Relaxed structures from a DFT study of these cases:
- atomic H on the Ru(0001) surface; 1.7 H atoms/nm²
- subsurface interstitial H under the Ru(0001) surface; 1.7 H atoms/nm²
- inward diffusion of H at the Ru(0001) surface; 1.7 H atoms/nm²
- outward diffusion of H at the Ru(0001) surface; 1.7 H atoms/nm²
- the transition state for diffusion of H into the Ru(0001) surface; 1.7 H atoms/nm²

They can include metastable forms, forms that only their symmetry keeps from distorting, and reference structures, such as a clean host or a free molecule. Many lattices were held, and may come from another functional. Learned potentials proposed many of the starting structures, and made any amorphous part.

A slab (1 H and 54 Ru atoms), relaxed in rev-vdW-DF2 with the first 18 atoms held:
55
Lattice="8.127 0 0 -4.0635 7.0382 0 0 0 24.2" pbc="T T F"
Ru 0 1.564 5.5
Ru 2.709 1.564 5.5
Ru 5.418 1.564 5.5
Ru -1.355 3.91 5.5
Ru 1.354 3.91 5.5
Ru 4.064 3.91 5.5
Ru -2.709 6.256 5.5
Ru 0 6.256 5.5
Ru 2.709 6.256 5.5
Ru 1.355 0.782 7.637
Ru 4.064 0.782 7.637
Ru 6.772 0.782 7.637
Ru 0 3.128 7.637
Ru 2.709 3.128 7.637
Ru 5.418 3.128 7.637
Ru -1.355 5.474 7.637
Ru 1.355 5.474 7.637
Ru 4.064 5.474 7.637
Ru -0.001 1.563 9.755
Ru 2.71 1.563 9.755
Ru 5.418 1.562 9.756
Ru -1.355 3.91 9.754
Ru 1.355 3.911 9.755
Ru 4.064 3.91 9.754
Ru -2.709 6.255 9.754
Ru 0.001 6.257 9.756
Ru 2.708 6.257 9.756
Ru 1.354 0.78 11.917
Ru 4.063 0.782 11.926
Ru 6.773 0.782 11.927
Ru -0.001 3.129 11.917
Ru 2.711 3.129 11.917
Ru 5.418 3.127 11.924
Ru -1.354 5.474 11.924
Ru 1.354 5.473 11.926
Ru 4.063 5.474 11.924
Ru 0.007 1.567 14.054
Ru 2.702 1.567 14.054
Ru 5.418 1.563 14.061
Ru -1.353 3.908 14.054
Ru 1.355 3.902 14.053
Ru 4.062 3.908 14.054
Ru -2.709 6.256 14.054
Ru 0 6.256 14.061
Ru 2.708 6.256 14.061
Ru 1.355 0.774 16.11
Ru 4.052 0.788 16.132
Ru 6.784 0.788 16.132
Ru -0.005 3.13 16.11
Ru 2.714 3.13 16.11
Ru 5.418 3.137 16.11
Ru -1.363 5.468 16.11
Ru 1.354 5.459 16.131
Ru 4.072 5.468 16.11
H 1.354 7.037 17.205

A slab (1 H and 54 Ru atoms), relaxed in rev-vdW-DF2 with the first 18 atoms held:
55
Lattice="8.127 0 0 -4.0635 7.0382 0 0 0 24.2" pbc="T T F"
Ru 0 1.564 5.5
Ru 2.709 1.564 5.5
Ru 5.418 1.564 5.5
Ru -1.355 3.91 5.5
Ru 1.354 3.91 5.5
Ru 4.064 3.91 5.5
Ru -2.709 6.256 5.5
Ru 0 6.256 5.5
Ru 2.709 6.256 5.5
Ru 1.355 0.782 7.637
Ru 4.064 0.782 7.637
Ru 6.772 0.782 7.637
Ru 0 3.128 7.637
Ru 2.709 3.128 7.637
Ru 5.418 3.128 7.637
Ru -1.355 5.474 7.637
Ru 1.355 5.474 7.637
Ru 4.064 5.474 7.637
Ru 0 1.564 9.755
Ru 2.71 1.563 9.756
Ru 5.417 1.563 9.756
Ru -1.354 3.911 9.756
Ru 1.355 3.911 9.756
Ru 4.064 3.91 9.754
Ru -2.708 6.255 9.756
Ru 0 6.256 9.757
Ru 2.708 6.255 9.756
Ru 1.355 0.782 11.92
Ru 4.064 0.781 11.927
Ru 6.773 0.782 11.92
Ru 0.001 3.127 11.92
Ru 2.708 3.126 11.922
Ru 5.42 3.127 11.923
Ru -1.354 5.474 11.927
Ru 1.355 5.473 11.927
Ru 4.064 5.475 11.922
Ru 0.001 1.563 14.065
Ru 2.709 1.563 14.054
Ru 5.421 1.563 14.054
Ru -1.353 3.907 14.054
Ru 1.356 3.906 14.054
Ru 4.065 3.909 14.051
Ru -2.709 6.256 14.054
Ru 0.001 6.255 14.061
Ru 2.712 6.256 14.054
Ru 1.35 0.784 16.113
Ru 4.065 0.802 16.138
Ru 6.78 0.784 16.113
Ru 0.002 3.12 16.113
Ru 2.712 3.127 16.106
Ru 5.419 3.127 16.106
Ru -1.372 5.461 16.138
Ru 1.376 5.462 16.138
Ru 4.066 5.471 16.106
H 0.001 6.254 17.188

A slab (1 H and 54 Ru atoms), relaxed in rev-vdW-DF2 with the first 18 atoms held:
55
Lattice="8.127 0 0 -4.0635 7.0382 0 0 0 24.2" pbc="T T F"
Ru 0 1.564 5.5
Ru 2.709 1.564 5.5
Ru 5.418 1.564 5.5
Ru -1.355 3.91 5.5
Ru 1.354 3.91 5.5
Ru 4.064 3.91 5.5
Ru -2.709 6.256 5.5
Ru 0 6.256 5.5
Ru 2.709 6.256 5.5
Ru 1.355 0.782 7.637
Ru 4.064 0.782 7.637
Ru 6.772 0.782 7.637
Ru 0 3.128 7.637
Ru 2.709 3.128 7.637
Ru 5.418 3.128 7.637
Ru -1.355 5.474 7.637
Ru 1.355 5.474 7.637
Ru 4.064 5.474 7.637
Ru 0 1.564 9.757
Ru 2.709 1.564 9.761
Ru 5.418 1.564 9.757
Ru -1.355 3.911 9.753
Ru 1.354 3.91 9.761
Ru 4.064 3.91 9.761
Ru -2.708 6.256 9.753
Ru -0.001 6.256 9.753
Ru 2.709 6.256 9.757
Ru 1.349 0.774 11.914
Ru 4.069 0.774 11.914
Ru 6.773 0.782 11.93
Ru -0.01 3.128 11.914
Ru 2.709 3.128 11.937
Ru 5.428 3.128 11.914
Ru -1.355 5.474 11.921
Ru 1.35 5.483 11.914
Ru 4.068 5.483 11.914
Ru 2.709 1.482 14.034
Ru 1.284 3.951 14.035
Ru 4.134 3.951 14.034
Ru 0.009 1.569 14.066
Ru 5.409 1.569 14.066
Ru -1.354 3.901 14.07
Ru 2.709 6.246 14.066
Ru -2.718 6.262 14.07
Ru 0.009 6.262 14.069
H 2.709 3.128 14.642
Ru 1.345 0.775 16.135
Ru 4.073 0.775 16.135
Ru 6.772 0.782 16.117
Ru -0.011 3.125 16.135
Ru 5.43 3.124 16.135
Ru -1.355 5.475 16.125
Ru 1.353 5.486 16.135
Ru 4.066 5.486 16.135
Ru 2.709 3.129 16.298

A slab (1 H and 54 Ru atoms), relaxed in rev-vdW-DF2 with the first 18 atoms held:
55
Lattice="8.127 0 0 -4.0635 7.0382 0 0 0 24.2" pbc="T T F"
Ru 0 1.564 5.5
Ru 2.709 1.564 5.5
Ru 5.418 1.564 5.5
Ru -1.355 3.91 5.5
Ru 1.354 3.91 5.5
Ru 4.064 3.91 5.5
Ru -2.709 6.256 5.5
Ru 0 6.256 5.5
Ru 2.709 6.256 5.5
Ru 1.355 0.782 7.637
Ru 4.064 0.782 7.637
Ru 6.772 0.782 7.637
Ru 0 3.128 7.637
Ru 2.709 3.128 7.637
Ru 5.418 3.128 7.637
Ru -1.355 5.474 7.637
Ru 1.355 5.474 7.637
Ru 4.064 5.474 7.637
Ru 0.003 1.557 9.751
Ru 2.709 1.564 9.753
Ru 5.415 1.557 9.751
Ru -1.354 3.91 9.762
Ru 1.362 3.911 9.751
Ru 4.056 3.911 9.751
Ru -2.713 6.262 9.751
Ru 0.005 6.262 9.751
Ru 2.709 6.256 9.757
Ru 1.342 0.774 11.935
Ru 4.079 0.773 11.935
Ru 6.773 0.786 11.932
Ru 0.084 3.079 11.899
Ru 2.71 3.144 11.935
Ru 5.335 3.079 11.898
Ru 1.351 5.471 11.932
Ru 4.068 5.471 11.932
Ru -1.354 5.571 11.898
H -1.354 3.91 12.412
Ru 0.004 1.56 14.081
Ru 2.71 1.563 14.076
Ru 5.417 1.56 14.081
Ru 1.36 3.908 14.081
Ru 4.061 3.908 14.081
Ru -2.71 6.259 14.081
Ru 0.003 6.259 14.082
Ru 2.71 6.255 14.071
Ru -1.353 3.909 14.16
Ru 1.36 0.781 16.136
Ru 4.065 0.782 16.136
Ru 6.776 0.779 16.135
Ru 2.713 3.124 16.136
Ru 1.359 5.473 16.134
Ru 4.065 5.474 16.134
Ru 0.013 3.122 16.153
Ru 5.409 3.121 16.153
Ru -1.353 5.486 16.153

A slab (1 H and 54 Ru atoms), relaxed in rev-vdW-DF2 with the first 18 atoms held:
55
Lattice="8.127 0 0 -4.0635 7.0382 0 0 0 24.2" pbc="T T F"
Ru 0 1.564 5.5
Ru 2.709 1.564 5.5
Ru 5.418 1.564 5.5
Ru -1.355 3.91 5.5
Ru 1.354 3.91 5.5
Ru 4.064 3.91 5.5
Ru -2.709 6.256 5.5
Ru 0 6.256 5.5
Ru 2.709 6.256 5.5
Ru 1.355 0.782 7.637
Ru 4.064 0.782 7.637
Ru 6.772 0.782 7.637
Ru 0 3.128 7.637
Ru 2.709 3.128 7.637
Ru 5.418 3.128 7.637
Ru -1.355 5.474 7.637
Ru 1.355 5.474 7.637
Ru 4.064 5.474 7.637
Ru 0 1.549 9.751
Ru 2.712 1.562 9.76
Ru 5.414 1.562 9.76
Ru -1.368 3.918 9.751
Ru 1.367 3.918 9.751
Ru 4.063 3.909 9.757
Ru -2.709 6.256 9.757
Ru 0 6.26 9.76
Ru 2.708 6.257 9.757
Ru 0 3.128 11.821
Ru 1.358 0.776 11.925
Ru 4.063 0.782 11.936
Ru 6.768 0.776 11.925
Ru 2.716 3.128 11.925
Ru 5.411 3.128 11.925
Ru -1.358 5.48 11.925
Ru 1.358 5.48 11.925
Ru 4.063 5.474 11.933
H -0.001 3.128 13.532
Ru 0 1.483 14.108
Ru 2.706 1.565 14.077
Ru 5.42 1.565 14.077
Ru 4.063 3.899 14.077
Ru -1.425 3.95 14.108
Ru 1.424 3.95 14.108
Ru -2.701 6.261 14.077
Ru 0 6.252 14.077
Ru 2.7 6.261 14.077
Ru 4.064 0.782 16.134
Ru 0 3.128 16.142
Ru 4.063 5.474 16.136
Ru 1.359 0.775 16.151
Ru 6.767 0.775 16.151
Ru 2.717 3.127 16.151
Ru 5.409 3.127 16.151
Ru -1.358 5.482 16.151
Ru 1.358 5.482 16.151

A slab (1 H and 54 Ru atoms), relaxed in rev-vdW-DF2 with the first 18 atoms held:
55
Lattice="8.127 0 0 -4.0635 7.0382 0 0 0 24.2" pbc="T T F"
Ru 0 1.564 5.5
Ru 2.709 1.564 5.5
Ru 5.418 1.564 5.5
Ru -1.355 3.91 5.5
Ru 1.354 3.91 5.5
Ru 4.064 3.91 5.5
Ru -2.709 6.256 5.5
Ru 0 6.256 5.5
Ru 2.709 6.256 5.5
Ru 1.355 0.782 7.637
Ru 4.064 0.782 7.637
Ru 6.772 0.782 7.637
Ru 0 3.128 7.637
Ru 2.709 3.128 7.637
Ru 5.418 3.128 7.637
Ru -1.355 5.474 7.637
Ru 1.355 5.474 7.637
Ru 4.064 5.474 7.637
Ru 0 1.563 9.757
Ru 2.707 1.563 9.756
Ru 5.42 1.563 9.756
Ru -1.356 3.909 9.758
Ru 1.356 3.909 9.758
Ru 4.063 3.912 9.756
Ru -2.71 6.257 9.757
Ru 0 6.257 9.758
Ru 2.71 6.257 9.757
Ru 1.355 0.783 11.926
Ru 4.063 0.78 11.92
Ru 6.772 0.783 11.926
Ru 0 3.13 11.92
Ru 2.706 3.13 11.921
Ru 5.42 3.13 11.921
Ru -1.353 5.473 11.919
Ru 1.352 5.473 11.919
Ru 4.063 5.473 11.925
Ru 2.692 1.555 14.046
Ru 5.434 1.555 14.045
Ru 4.063 3.93 14.046
Ru 0 1.561 14.059
Ru -1.354 3.911 14.055
Ru 1.353 3.911 14.055
Ru -2.712 6.258 14.058
Ru 0 6.255 14.055
Ru 2.711 6.258 14.058
H 4.063 2.346 15.401
Ru 1.344 0.777 16.125
Ru 6.783 0.777 16.124
Ru 0 3.129 16.112
Ru -1.354 5.475 16.112
Ru 1.353 5.475 16.112
Ru 4.063 5.487 16.125
Ru 4.064 0.701 16.154
Ru 2.639 3.17 16.154
Ru 5.488 3.169 16.154

A slab (1 H and 54 Ru atoms), relaxed in rev-vdW-DF2 with the first 18 atoms held:
55
Lattice="8.127 0 0 -4.0635 7.0382 0 0 0 24.2" pbc="T T F"
Ru 0 1.564 5.5
Ru 2.709 1.564 5.5
Ru 5.418 1.564 5.5
Ru -1.355 3.91 5.5
Ru 1.354 3.91 5.5
Ru 4.064 3.91 5.5
Ru -2.709 6.256 5.5
Ru 0 6.256 5.5
Ru 2.709 6.256 5.5
Ru 1.355 0.782 7.637
Ru 4.064 0.782 7.637
Ru 6.772 0.782 7.637
Ru 0 3.128 7.637
Ru 2.709 3.128 7.637
Ru 5.418 3.128 7.637
Ru -1.355 5.474 7.637
Ru 1.355 5.474 7.637
Ru 4.064 5.474 7.637
Ru -0.003 1.566 9.754
Ru 2.709 1.57 9.755
Ru 5.421 1.566 9.754
Ru -1.354 3.906 9.754
Ru 1.356 3.911 9.755
Ru 4.062 3.911 9.755
Ru -2.714 6.253 9.755
Ru 0.005 6.253 9.755
Ru 2.709 6.254 9.755
Ru 1.325 0.799 11.902
Ru 4.093 0.799 11.902
Ru 6.772 0.782 11.929
Ru 0 3.128 11.929
Ru 2.709 3.137 11.925
Ru 5.418 3.128 11.929
Ru -1.354 5.44 11.902
Ru 1.362 5.47 11.925
Ru 4.056 5.47 11.925
H 2.709 0 12.958
Ru -0.006 1.567 14.071
Ru 2.709 1.595 14.09
Ru 5.423 1.567 14.071
Ru -1.355 3.904 14.071
Ru 1.355 3.91 14.067
Ru 4.063 3.911 14.067
Ru -2.735 6.241 14.09
Ru 0.026 6.241 14.09
Ru 2.709 6.256 14.067
Ru 1.349 0.786 16.134
Ru 4.07 0.786 16.133
Ru 6.773 0.784 16.128
Ru -0.001 3.128 16.128
Ru 2.709 3.13 16.133
Ru 5.42 3.127 16.128
Ru -1.354 5.467 16.134
Ru 1.356 5.474 16.133
Ru 4.062 5.474 16.133

A slab (1 H and 54 Ru atoms), relaxed in rev-vdW-DF2 with the first 18 atoms held:
55
Lattice="8.127 0 0 -4.0635 7.0382 0 0 0 24.2" pbc="T T F"
Ru 0 1.564 5.5
Ru 2.709 1.564 5.5
Ru 5.418 1.564 5.5
Ru -1.355 3.91 5.5
Ru 1.354 3.91 5.5
Ru 4.064 3.91 5.5
Ru -2.709 6.256 5.5
Ru 0 6.256 5.5
Ru 2.709 6.256 5.5
Ru 1.355 0.782 7.637
Ru 4.064 0.782 7.637
Ru 6.772 0.782 7.637
Ru 0 3.128 7.637
Ru 2.709 3.128 7.637
Ru 5.418 3.128 7.637
Ru -1.355 5.474 7.637
Ru 1.355 5.474 7.637
Ru 4.064 5.474 7.637
Ru 0.001 1.563 9.758
Ru 2.709 1.566 9.756
Ru 5.417 1.563 9.758
Ru -1.355 3.912 9.758
Ru 1.355 3.911 9.757
Ru 4.062 3.911 9.757
Ru -2.711 6.255 9.756
Ru 0.001 6.255 9.756
Ru 2.709 6.255 9.757
Ru 1.352 0.784 11.921
Ru 4.065 0.783 11.921
Ru 6.772 0.784 11.919
Ru -0.002 3.128 11.919
Ru 2.709 3.128 11.926
Ru 5.419 3.128 11.919
Ru -1.355 5.473 11.921
Ru 1.353 5.475 11.926
Ru 4.064 5.475 11.926
Ru 2.708 1.583 14.047
Ru -2.726 6.247 14.047
Ru 0.016 6.247 14.048
Ru -0.001 1.565 14.054
Ru 5.418 1.565 14.054
Ru -1.355 3.91 14.054
Ru 1.357 3.913 14.059
Ru 4.06 3.912 14.058
Ru 2.708 6.253 14.059
H 2.709 0.001 15.411
Ru 6.772 0.784 16.11
Ru -0.001 3.129 16.11
Ru 2.708 3.141 16.125
Ru 5.418 3.128 16.11
Ru 1.364 5.469 16.125
Ru 4.052 5.469 16.125
Ru 1.28 0.825 16.156
Ru 4.136 0.825 16.156
Ru -1.356 5.391 16.156
